Relaxed point defects in NaCB3N2 (Cmcm)

Each is one defect in a periodic cell, named by the atoms that it adds and removes. Nearby atoms may have rearranged, and its site needn't be the most stable one. Unless it was free, the lattice is the bulk crystal's, which may come from another functional.

Be in place of one B atom (B95BeC32N64Na32, charge -1), relaxed in r2SCAN:
224
Lattice="7.7382 8.9341 -9.0561 -7.7382 8.9341 -9.0561 7.7382 8.9341 9.0561" pbc="T T T"
Na 0.018 17.852 -18.035
B 0 16.259 -15.846
N 1.272 16.935 -15.842
Be 1.355 18.517 -15.848
Na 0.028 17.843 -13.658
Na 3.839 15.637 -13.604
Na 3.824 20.04 -13.63
N -2.589 11.99 -11.32
C -0.001 12.002 -11.32
N 2.585 11.989 -11.317
N 5.15 11.99 -11.319
B -3.871 12.73 -11.316
B -1.318 12.741 -11.319
B 1.315 12.741 -11.318
B 3.867 12.731 -11.317
N -1.284 14.223 -11.318
N 1.281 14.222 -11.316
C 3.868 14.236 -11.321
B -0.001 14.965 -11.317
B 2.552 14.975 -11.318
B 5.183 14.976 -11.322
C -0.002 16.469 -11.319
N 2.585 16.457 -11.316
N 5.15 16.457 -11.316
B 1.314 17.209 -11.321
B 3.867 17.199 -11.315
N 1.281 18.69 -11.312
C 3.867 18.704 -11.313
B 2.551 19.442 -11.314
B 5.182 19.443 -11.323
N 5.149 20.924 -11.321
B 3.867 21.665 -11.325
Na 3.873 15.62 -9.051
Na 3.867 20.107 -9.056
Na -0.002 8.924 -9.045
Na -3.92 11.104 -9.015
Na 3.895 11.147 -9.038
Na 7.748 13.309 -9.016
Na -0.005 13.378 -9.048
Na 7.739 17.855 -9.046
Na 7.74 22.354 -9.049
B -5.196 7.328 -6.788
B -2.557 7.359 -6.791
B -0.001 7.367 -6.793
B 2.552 7.355 -6.794
B 5.187 7.354 -6.792
C -3.866 8.094 -6.79
N -1.276 8.11 -6.793
N 1.282 8.107 -6.793
C 3.863 8.092 -6.795
N 6.446 8.094 -6.791
B -3.841 9.619 -6.792
B -1.3 9.595 -6.793
B 1.318 9.591 -6.792
B 3.856 9.601 -6.794
B 6.4 9.603 -6.79
C 0.012 10.334 -6.793
N 2.58 10.345 -6.792
N 5.118 10.35 -6.791
N -5.051 10.404 -6.794
N -2.549 10.352 -6.794
C 7.665 10.364 -6.793
B -5.149 11.844 -6.794
B -2.535 11.836 -6.794
B 0.009 11.839 -6.794
B 2.551 11.827 -6.791
B 5.174 11.833 -6.791
B 7.717 11.833 -6.793
C -3.839 12.597 -6.794
N -1.265 12.588 -6.794
N 1.285 12.583 -6.793
C 3.859 12.573 -6.791
N 6.435 12.601 -6.792
N 9.028 12.584 -6.794
B -1.306 14.067 -6.794
B 1.319 14.062 -6.793
B 3.865 14.074 -6.793
B 6.415 14.069 -6.791
B 9.058 14.053 -6.792
N -2.571 14.826 -6.793
C 0.007 14.804 -6.794
N 2.585 14.815 -6.793
N 5.144 14.82 -6.793
C 7.739 14.799 -6.791
B 0.005 16.306 -6.793
B 2.552 16.294 -6.793
B 5.182 16.295 -6.793
B 7.739 16.296 -6.792
N 1.284 17.047 -6.792
C 3.866 17.032 -6.794
N 6.454 17.04 -6.792
N 9.023 17.04 -6.791
B 1.317 18.526 -6.791
B 3.865 18.532 -6.793
B 6.421 18.517 -6.79
B 9.055 18.517 -6.789
N 2.585 19.276 -6.791
N 5.148 19.267 -6.791
C 7.737 19.252 -6.789
B 5.18 20.745 -6.791
B 2.551 20.757 -6.791
B 7.736 20.753 -6.792
C 3.866 21.491 -6.791
N 6.448 21.486 -6.792
N 9.02 21.488 -6.791
B 6.411 22.966 -6.792
B 9.054 22.97 -6.791
N 5.144 23.732 -6.793
C 7.724 23.687 -6.792
Na 7.746 13.294 -4.567
Na -0.002 4.472 -4.53
Na 3.878 6.702 -4.54
Na -0.012 8.921 -4.538
Na 3.898 11.13 -4.546
Na -0.007 13.381 -4.541
Na 3.879 15.629 -4.537
Na 7.74 17.84 -4.532
Na -0.001 17.86 -4.523
Na 3.868 20.098 -4.527
Na 7.739 22.336 -4.531
C -0.002 3.068 -2.274
N 2.585 3.055 -2.267
B -1.317 3.808 -2.266
B 1.314 3.808 -2.269
N -1.284 5.289 -2.265
N 1.281 5.289 -2.265
C 3.868 5.301 -2.267
B -0.002 6.03 -2.257
B 2.552 6.041 -2.266
B 5.183 6.041 -2.265
C -0.002 7.535 -2.26
N 2.585 7.522 -2.264
N 5.15 7.523 -2.267
B -1.318 8.275 -2.262
B 1.314 8.274 -2.264
B 3.868 8.264 -2.262
B 6.422 8.276 -2.269
N -1.285 9.756 -2.266
N 1.281 9.756 -2.266
C 3.868 9.769 -2.26
N 6.455 9.757 -2.259
B -0.002 10.497 -2.265
B 2.552 10.508 -2.266
B 5.185 10.508 -2.261
B 7.737 10.497 -2.261
C -0.002 12.002 -2.263
N 2.585 11.99 -2.267
N 5.15 11.99 -2.263
C 7.737 12.002 -2.25
N 10.323 11.99 -2.261
B -1.318 12.741 -2.266
B 1.315 12.742 -2.266
B 3.867 12.731 -2.266
B 6.422 12.743 -2.26
B 9.052 12.742 -2.258
N -1.284 14.223 -2.268
N 1.281 14.223 -2.269
C 3.868 14.236 -2.263
N 6.454 14.224 -2.261
N 9.019 14.223 -2.262
C 11.606 14.236 -2.263
B -0.001 14.965 -2.267
B 2.552 14.976 -2.266
B 5.183 14.976 -2.261
B 7.736 14.963 -2.269
B 10.29 14.975 -2.262
B 12.921 14.976 -2.264
C -0.002 16.47 -2.261
N 2.585 16.457 -2.266
N 5.15 16.457 -2.266
C 7.737 16.469 -2.264
N 10.323 16.456 -2.263
N 12.888 16.457 -2.26
B 1.314 17.209 -2.26
B 3.867 17.199 -2.267
B 6.421 17.209 -2.263
B 9.053 17.208 -2.261
B 11.606 17.198 -2.262
N 1.281 18.69 -2.27
C 3.867 18.703 -2.271
N 6.454 18.69 -2.26
N 9.019 18.69 -2.259
C 11.606 18.702 -2.263
B 2.55 19.442 -2.269
B 5.183 19.443 -2.261
B 7.736 19.431 -2.26
B 10.29 19.442 -2.26
B 12.923 19.442 -2.263
Na 3.86 6.667 0.014
Na 7.736 8.936 -0.001
Na 3.867 11.169 0.004
Na 7.733 13.422 0.006
Na 11.623 15.632 0.008
Na 3.833 15.661 0.019
B 3.886 5.153 2.263
N 2.592 5.882 2.265
B 2.556 7.356 2.265
B 5.193 7.366 2.264
C 3.873 8.097 2.264
N 6.463 8.114 2.265
B 3.872 9.596 2.264
B 6.427 9.592 2.266
N 2.588 10.333 2.266
N 5.156 10.336 2.265
C 7.741 10.331 2.266
B 2.555 11.812 2.266
B 5.189 11.816 2.266
B 7.739 11.835 2.265
C 3.874 12.547 2.266
N 6.457 12.573 2.266
N 9.019 12.575 2.265
B 3.875 14.05 2.263
B 6.421 14.057 2.266
B 9.053 14.057 2.265
B 11.604 14.063 2.263
N 2.596 14.774 2.264
N 5.153 14.802 2.264
C 7.739 14.795 2.265
N 10.323 14.805 2.263
Na 3.859 6.669 4.518
Na 3.868 11.156 4.527
B 6.422 8.276 6.799
N 6.454 9.757 6.791
B 7.737 10.497 6.793
